Relaxed structures: amorphous Zn32Sn26In23W19 oxide

A learned potential made each cell by melting and quenching, and DFT then relaxed it at 0 K.

A cell of the glass, with its volume free (In8O63Sn9W7Zn12), relaxed in r2SCAN+rVV10:
99
Lattice="10.9512 0 0 0 10.9512 0 0 0 10.9512" pbc="T T T"
O 10.52 4.123 0.336
W 8.535 6.909 0.312
O 0.416 10.621 0.318
O 7.839 5.203 0.439
O 5.019 9.856 0.411
In 4.769 0.948 0.531
O 2.709 0.764 0.659
O 2.374 8.391 0.922
O 7.281 8.053 0.99
Zn 2.215 2.881 1.176
O 8.753 10.714 1.425
O 9.735 7 1.593
Sn 8.123 1.654 1.654
O 4.096 2.726 1.711
Sn 4.421 8.435 1.743
Zn 1.822 10.228 1.666
Sn 1.994 6.431 1.866
O 6.264 1.247 1.957
O 1.583 4.559 2.179
O 0.706 2.083 2.298
Zn 10.607 4.023 2.285
O 3.806 6.708 2.697
In 7.722 9.418 2.714
O 9.105 2.79 2.869
O 6.591 3.686 2.945
O 5.8 9.031 3.046
O 3.276 9.604 3.053
O 0.887 7.421 3.243
W 5.052 2.782 3.266
O 9.778 5.302 3.534
O 0.817 10.424 3.521
O 9.44 8.874 3.659
W 0.912 1.241 3.861
W 10.014 7.15 3.878
O 7.957 6.947 4.066
O 4.161 3.956 4.224
In 7.756 4.867 4.172
O 5.179 1.309 4.259
Zn 1.972 8.846 4.289
Zn 4.88 10.245 4.324
O 8.313 0.3 4.356
O 2.549 1.674 4.374
Zn 4.253 5.995 4.632
Zn 8.85 2.117 4.721
O 10.716 1.787 5.084
O 2.381 5.963 5.31
O 6.678 9.582 5.306
O 6.032 5.38 5.446
O 10.418 7.151 5.545
O 4.72 7.719 5.645
O 8.027 3.466 5.715
In 6.791 7.354 5.832
O 10.904 4.463 5.897
W 8.174 10.352 5.98
O 3.948 10.497 6.007
O 1.824 8.708 6.231
O 10.063 10.036 6.159
In 3.207 1.494 6.392
W 1.533 4.952 6.496
O 1.393 0.305 6.733
O 2.455 3.467 6.763
O 5.13 2.157 6.973
In 6.243 3.908 7.018
O 8.256 5.951 7.019
O 7.758 0.654 7.121
Zn 9.301 4.199 7.071
O 8.025 8.687 7.066
Sn 3.803 8.805 7.057
W 0.547 9.749 7.282
O 10.762 8.181 7.989
Zn 5.112 0.586 8.143
O 1.363 5.721 8.143
Sn 8.975 7.338 8.236
O 3.749 7.212 8.305
O 5.217 9.648 8.285
O 7.771 3.384 8.49
O 3.173 1.27 8.561
O 5.028 4.573 8.594
O 10.432 3.679 8.665
O 2.169 9.414 8.804
O 10.759 10.796 8.758
Zn 7.429 1.513 9.121
Zn 4.012 3.028 9.09
Zn 5.363 6.23 9.348
O 7.136 7.22 9.411
O 9.503 5.993 9.694
O 7.798 10.596 9.695
In 1.731 0.469 9.757
O 5.572 1.703 9.767
Sn 0.87 4.612 9.808
Sn 2.739 7.78 9.923
In 6.328 9.086 9.944
Sn 8.906 3.974 10.043
O 2.304 3.315 10.208
O 9.327 8.361 10.199
Sn 9.604 10.337 10.482
O 8.604 2.094 10.748
O 1.674 6.242 10.751
O 4.559 7.331 10.841

A cell of the glass, with its volume free (In8O64Sn10W7Zn11), relaxed in r2SCAN+rVV10:
100
Lattice="10.9887 0 0 0 10.9887 0 0 0 10.9887" pbc="T T T"
In 7.021 5.882 0.113
Sn 9.432 8.249 0.08
O 6.802 1.633 0.677
O 9.557 3.569 0.699
O 3.072 5.66 0.78
O 5.259 9.701 0.842
O 4.068 3.396 0.899
Zn 4.012 7.377 1.069
O 0.08 8.842 1.091
O 8.019 9.357 1.052
O 8.935 6.608 1.2
O 5.801 6.999 1.438
Sn 3.578 10.566 1.374
O 1.8 0.431 1.545
O 6.946 4.256 1.546
O 0.994 4.589 1.785
O 2.932 8.727 1.849
Sn 5.692 2.718 1.933
W 10.414 3.856 2.197
W 2.978 4.53 2.303
Zn 6.519 8.721 2.263
O 4.543 1.053 2.375
O 10.761 2.252 2.831
Zn 6.289 5.595 2.888
In 1.123 8.739 2.909
O 4.708 4.35 3.081
O 2.474 2.97 3.153
In 9.115 7.146 3.205
Sn 1.526 1.115 3.381
O 9.601 4.841 3.504
O 2.74 5.857 3.488
O 7.078 7.244 3.61
O 6.268 10.119 3.831
O 0.382 10.519 3.807
O 6.238 2.257 3.862
O 10.976 7.393 3.926
O 3.097 10.895 4.215
O 8.737 9.182 4.262
Sn 4.949 0.685 4.411
O 2.339 8.123 4.712
O 8.46 0.81 4.824
O 6.819 4.808 4.804
Zn 7.731 2.777 5.018
Zn 5.178 3.831 5.057
O 4.837 7.06 5.14
O 1.1 1.737 5.219
W 7.622 10.167 5.231
W 3.149 6.604 5.412
O 9.021 6.738 5.455
O 1.101 4.945 5.592
Sn 6.931 6.68 5.574
Zn 2.111 9.895 5.65
In 10.442 0.518 5.659
O 4.212 2.181 5.734
O 9.489 3.147 5.749
Sn 10.142 5.079 5.686
Zn 10.589 8.216 5.707
O 3.648 4.792 5.785
In 2.274 3.223 5.978
O 6.033 0.242 6.087
O 6.927 8.633 6.26
O 0.37 9.785 6.445
O 8.735 10.299 6.812
O 6.99 2.954 7.034
O 2.803 7.036 7.094
O 0.22 6.966 7.221
O 3.206 10.15 7.262
O 9.178 5.008 7.448
In 5.367 1.7 7.54
O 6.492 6.306 7.46
O 10.28 1.399 7.664
O 1.975 2.246 7.838
Sn 8.879 3.035 7.818
Zn 6.176 4.657 8.379
In 6.824 8.17 8.351
W 1.307 6.931 8.647
Sn 9.21 10.92 8.648
O 4.682 3.341 8.668
W 3.73 9.873 8.915
O 4.931 0.257 9.043
O 2.237 5.415 8.995
O 10.565 3.646 9.065
O 4.856 8.503 9.063
W 0.881 2.422 9.244
Zn 9.364 5.715 9.197
O 2.116 8.442 9.163
O 7.447 10 9.151
O 8.261 1.638 9.254
O 7.823 4.412 9.614
O 10.194 9.596 9.719
O 8.131 7.253 9.756
O 10.914 6.773 9.874
O 5.243 5.643 9.96
O 0.288 0.985 10.114
Sn 3.709 4.398 10.1
O 2.003 3.189 10.397
O 2.788 10.473 10.419
Zn 7.961 2.886 10.802
Zn 0.776 10.284 10.977
In 6.817 10.714 10.955

A cell of the glass, with its volume free (In8O63Sn9W7Zn12), relaxed in r2SCAN+rVV10:
99
Lattice="10.8938 0 0 0 10.8938 0 0 0 10.8938" pbc="T T T"
O 5.282 6.73 0.013
In 0.964 7.172 0.194
W 10.538 3.888 0.318
In 8.692 6.994 0.28
O 3.714 4.086 0.456
O 2.077 8.904 0.537
O 7.941 0.863 0.718
O 2.466 1.718 0.66
O 5.492 9.477 0.732
O 9.179 4.849 0.968
In 5.743 4.884 0.984
O 0.949 5.057 1.041
O 8.373 9.004 1.157
O 10.685 2.591 1.506
O 4.864 1.403 1.714
O 7.261 6.363 1.747
Zn 6.773 1.989 1.776
O 10.499 7.443 1.762
O 0.115 10.818 1.796
Zn 9.134 10.712 2.074
In 2.663 4.685 2.193
Zn 1.444 9.429 2.241
Sn 1.315 1.369 2.278
In 6.832 8.219 2.475
Sn 4.646 10.465 2.482
O 6.762 3.732 2.599
O 3.979 8.482 2.613
O 4.526 5.519 2.719
O 6.69 10.328 2.731
Zn 8.258 5.067 2.875
O 2.697 0.011 3.059
O 2.049 2.99 3.153
O 2.131 6.542 3.181
Sn 0.156 7.029 3.62
O 9.903 5.438 3.835
O 0.587 8.996 3.92
O 8.719 0.487 3.987
W 3.803 7.19 4.028
Zn 5.71 4.619 4.156
O 5.633 7.679 4.246
O 8.049 8.55 4.254
O 0.503 1.527 4.456
O 5.089 10.882 4.474
Sn 7.072 10.364 4.714
O 7.33 5.547 4.822
O 1.469 4.539 5.084
Zn 3.413 0.189 5.192
O 3.392 2.253 5.249
W 1.72 2.801 5.201
O 4.154 5.78 5.158
O 2.987 8.228 5.224
Sn 9.666 1.178 5.596
O 0.525 7.128 5.671
Sn 7.113 7.445 5.722
In 9.214 5.145 5.792
Sn 1.068 9.068 5.89
O 7.355 1.166 6.023
O 9.554 3.102 6.012
O 5.571 3.542 5.968
O 10.292 10.26 6.313
O 6.64 9.343 6.407
O 2.224 10.584 6.522
Zn 1.361 5.75 6.666
O 8.78 7.024 6.677
W 6.1 2.122 6.927
Zn 4.588 5.185 6.949
O 1.322 2.415 6.965
O 6.078 6.591 7.255
O 4.753 0.985 7.351
O 10.529 5.175 7.447
O 2.752 4.949 7.54
O 9.781 1.184 7.753
O 0.433 8.758 7.919
Zn 2.667 1.165 8.015
Zn 5.745 9.942 8.034
In 10.523 3.205 8.075
Zn 10.005 7.07 8.088
O 6.939 2.874 8.257
W 10.624 10.476 8.376
O 4.903 5.192 8.948
O 4.952 8.377 8.884
O 6.927 0.221 9.077
O 1.15 0.367 9.082
O 3.466 2.678 9.152
W 6.084 6.699 9.169
Sn 2.918 4.683 9.498
O 0.936 3.878 9.712
O 7.447 5.677 9.749
O 7.396 8.133 9.68
O 9.52 10.041 9.662
Zn 7.656 2.017 9.917
O 9.431 3.045 9.894
O 10.261 6.744 9.904
O 4.305 0.403 10.034
O 2.637 6.574 10.086
Sn 7.316 9.976 10.631
In 3.897 8.348 10.706
W 4.134 1.949 10.818
O 5.9 2.845 10.831

A cell of the glass, with its volume free (In8O62Sn9W7Zn11), relaxed in r2SCAN+rVV10:
97
Lattice="10.8761 0 0 0 10.8761 0 0 0 10.8761" pbc="T T T"
O 9.927 2.29 0.356
Sn 6.109 3.84 0.482
Sn 9.293 4.171 0.578
W 5.324 0.287 0.699
O 1.241 0.418 0.685
In 5.089 7.682 0.701
O 4.186 3.525 0.849
O 3.272 6.775 0.932
O 3.645 9.695 1.019
O 6.147 5.746 1.223
O 6.905 0.015 1.57
In 0.897 2.306 1.55
O 0.181 7.59 1.585
O 7.67 3.115 1.73
O 1.157 4.287 1.651
In 3.109 4.957 1.887
O 4.47 0.967 2.136
In 8.541 1.084 2.122
Zn 2.286 7.802 2.14
Zn 2.486 10.709 2.271
O 9.271 5.195 2.372
O 8.487 8 2.354
O 9.872 10.332 2.501
W 10.105 8.574 2.811
In 7.261 6.37 2.875
O 10.096 2.198 2.994
Zn 0.269 5.423 2.966
O 5.645 7.812 2.988
O 1.974 1.492 3.163
O 1.526 9.208 3.15
O 2.016 6.268 3.39
Zn 3.715 2.203 3.501
Zn 8.623 3.59 3.493
O 3.671 4.189 3.817
Zn 0.336 1.138 4.209
O 7.027 4.654 4.156
O 7.829 1.176 4.301
O 10.281 7.847 4.433
O 0.791 4.336 4.61
O 3.675 8.139 4.583
O 5.032 2.069 4.947
Zn 5.335 4.009 4.938
W 5.477 8.233 4.901
O 7.116 7.252 4.988
O 5.783 9.923 5.009
Sn 1.994 9.148 5.132
O 0.337 10.348 5.14
Sn 2.517 5.432 5.19
O 3.183 0.075 5.292
O 9.218 3.088 5.338
W 7.894 1.658 6.012
O 0.641 2.008 6.043
In 7.756 5.474 5.966
O 1.7 7.188 6.025
O 4.348 5.25 6.147
O 9.778 5.48 6.065
W 10.81 3.691 6.169
W 4.46 0.867 6.324
Zn 10.565 7.192 6.377
O 6.425 0.898 6.72
O 7.209 3.31 6.681
O 5.121 7.818 6.815
O 1.597 4.531 6.868
O 9.159 0.834 6.958
In 0.362 0.088 7.092
O 1.905 9.448 7.121
O 3.726 2.099 7.371
O 9.996 8.913 7.44
O 4.6 10.466 7.595
O 6.857 5.746 7.73
O 10.441 3.646 7.977
Sn 4.877 5.859 8.061
O 7.253 9.361 8.102
Sn 1.966 7.814 8.261
O 0.323 6.642 8.361
Zn 7.14 3.943 8.464
Sn 5.35 8.939 8.609
O 2.917 6.047 8.658
W 8.881 9.225 8.831
O 1.239 0.581 8.856
Sn 1.042 4.814 8.89
O 5.208 4.105 9.199
O 3.437 8.812 9.24
In 3.716 2.65 9.526
O 5.485 7.143 9.519
O 9.304 10.725 9.674
O 1.831 3.322 9.87
O 0.982 8.719 9.879
Zn 10.755 1.173 9.982
O 8.896 7.904 9.997
O 3.862 0.697 10.163
O 7.75 4.179 10.209
Sn 2.323 10.244 10.196
O 10.556 5.293 10.43
Zn 10.701 7.242 10.512
O 5.804 9.547 10.564
O 5.967 1.798 10.734

A cell of the glass, with its volume free (In10O65Sn10W6Zn12), relaxed in r2SCAN+rVV10:
103
Lattice="10.8799 0 0 0 10.8799 0 0 0 10.8799" pbc="T T T"
O 0.217 2.59 0.028
Zn 7.377 0.155 0.067
O 0.238 5.681 0.111
O 9.338 10.717 0.064
Zn 5.841 6.158 0.425
O 1.943 8.316 0.386
O 8.206 4.404 0.473
O 5.559 0.279 0.705
O 3.345 2 0.953
Sn 3.296 4.071 1.264
O 10.02 8.18 1.453
O 4.574 8.394 1.453
Zn 1.376 1.672 1.578
O 5.151 4.635 1.557
Sn 0.831 6.913 1.586
Zn 10.575 10.112 1.611
Sn 8.565 2.872 1.758
O 2.556 5.875 1.947
O 6.899 6.771 1.909
Zn 2.884 9.354 1.862
O 1.373 10.691 2.301
Zn 8.749 6.992 2.484
O 2.007 3.364 2.613
In 5.222 0.767 2.724
O 7.063 1.952 2.809
O 10.261 2.549 2.767
O 10.42 5.989 2.953
O 1.717 8.114 3.11
O 6.887 10.099 3.131
O 8.271 4.306 3.212
In 6.26 5.214 3.195
In 5.679 8.413 3.215
O 9.639 10.618 3.312
O 3.977 10.087 3.423
O 4.33 2.384 3.688
In 2.868 6.555 3.932
O 7.764 7.91 4.021
Sn 10.155 4.357 4.142
O 4.954 6.727 4.175
O 1.909 1.322 4.29
W 8.383 9.79 4.291
In 1.907 10.086 4.315
W 2.73 3.014 4.399
Zn 10.686 1.39 4.464
O 3.469 4.682 4.725
In 7.266 2.596 4.792
O 0.925 3.581 4.955
O 6.371 4.428 5.071
O 9.296 2.605 5.334
O 9.419 8.779 5.442
O 7.934 0.166 5.466
O 1.408 6.216 5.458
O 5.373 9.064 5.59
Zn 8.658 6.929 5.73
O 2.538 8.551 5.705
O 0.454 0.008 5.779
O 9.492 5.224 5.836
O 3.13 2.496 6.22
In 5.317 5.743 6.208
O 6.09 1.72 6.251
W 4.114 9.031 6.79
O 3.51 10.714 6.838
O 7.022 6.893 6.871
W 1.685 7.047 6.992
O 3.811 7.004 7.019
Zn 10.25 9.721 7.037
In 1.759 1.155 7.145
In 9.592 3.46 7.24
O 0.133 7.825 7.205
Sn 4.71 2.442 7.491
In 7.388 0.587 7.551
O 4.728 4.417 7.719
O 8.349 9.633 7.87
O 9.199 1.408 8.144
O 0.619 2.646 8.195
O 7.455 3.283 8.166
O 1.729 5.691 8.233
O 2.441 8.599 8.299
O 5.291 8.923 8.278
Sn 7.229 8.086 8.431
O 0.642 10.66 8.372
O 5.715 0.975 8.743
O 3.214 1.867 8.74
O 9.869 4.543 8.946
Zn 3.747 5.55 8.974
Sn 10.489 1.123 9.635
Sn 0.837 4.192 9.646
O 8.559 7.274 9.595
O 6.706 5.376 9.691
O 0.025 8.512 9.653
W 1.532 9.374 9.766
W 7.07 3.64 9.871
O 4.634 6.921 10.004
O 5.4 3.077 10.225
O 3.48 10.177 10.155
Sn 4.308 1.209 10.275
O 2.743 4.379 10.262
Zn 9.277 5.747 10.347
O 6.889 9.162 10.275
Sn 4.917 8.838 10.45
Zn 9.16 8.758 10.59
O 1.076 0.042 10.714
O 7.914 2.075 10.836

A cell of the glass, with its volume free (In8O62Sn9W7Zn11), relaxed in r2SCAN+rVV10:
97
Lattice="10.9704 0 0 0 10.9704 0 0 0 10.9704" pbc="T T T"
In 5.623 4.258 0.136
O 5.623 8.853 0.142
Zn 7.904 1.57 0.508
O 3.956 3.101 0.595
O 7.647 4.701 0.568
O 8.339 10.511 0.662
Zn 2.093 3.434 0.894
Sn 3.849 1.161 1.095
O 0.485 9.216 1.248
O 1.218 6.019 1.315
O 7.98 8.061 1.303
O 5.788 0.804 1.361
O 1.869 1.491 1.372
O 5.391 5.962 1.41
Sn 8.434 6.064 1.737
O 3.277 10.197 1.655
Zn 1.897 7.89 1.767
Zn 9.597 9.469 1.8
O 9.97 4.239 2.223
Sn 1.405 10.681 2.232
O 7.646 2.179 2.463
O 10.557 0.569 2.689
W 0.381 5.17 2.732
O 10.081 6.786 2.726
O 3.414 7.193 2.767
O 1.698 3.857 2.852
W 6.236 1.345 3.132
O 4.303 1.82 3.097
W 5.044 6.51 3.076
O 7.188 5.798 3.347
O 6.563 10.658 3.645
O 1.342 8.852 3.769
O 9.331 9.6 3.762
O 5.765 7.974 3.894
O 1.991 0.345 4.108
In 2.597 2.375 4.25
O 4.555 5.226 4.246
W 10.236 0.663 4.486
O 0.423 5.644 4.537
In 10.526 7.924 4.479
In 7.429 9.034 4.516
O 8.546 1.062 4.906
O 6.097 2.091 4.875
O 0.132 2.202 4.911
O 8.561 7.448 5.28
Sn 2.477 9.647 5.277
Zn 3.027 5.794 5.393
O 8.932 3.943 5.497
O 2.196 4.034 5.524
In 7.561 5.625 5.458
O 4.427 9.913 5.692
O 10.833 10.506 5.726
O 2.875 7.628 5.86
Zn 4.91 0.777 6.016
In 10.922 4.08 5.985
O 3.231 1.712 6.227
Sn 7.693 2.472 6.218
O 5.878 6.589 6.483
O 10.773 7.645 6.546
Zn 4.796 8.155 6.492
O 6.609 4.064 6.632
O 7.471 9.361 6.677
O 1.926 9.724 7.219
O 6.386 1.083 7.284
Zn 1.498 7.81 7.31
Sn 8.94 7.986 7.344
Sn 2.772 3.31 7.368
O 8.98 1.576 7.527
O 3.358 5.359 7.511
O 8.532 6.106 7.616
Sn 5.346 5.095 7.724
Zn 0.353 10.672 7.725
O 0.855 3.62 7.8
Sn 8.009 10.86 7.909
O 9.658 9.723 8.218
O 4.485 3.169 8.385
O 4.264 7.725 8.491
O 0.555 1.252 8.803
O 9.462 3.841 8.765
O 1.35 6.667 8.955
In 5.454 1.419 9.211
O 6.184 5.431 9.427
W 10.662 2.7 9.473
W 3.11 6.813 9.503
O 7.897 8.122 9.459
O 6.902 10.633 9.537
In 8.263 5.412 9.569
O 3.917 0.415 10.135
O 6.686 2.555 10.334
O 3.625 5.338 10.279
O 0.795 3.814 10.485
Zn 0.343 5.812 10.466
O 9.684 1.947 10.73
W 7.338 9.128 10.831
Zn 3.884 9.59 10.822
O 9.591 6.312 10.896
O 2.836 7.965 10.871
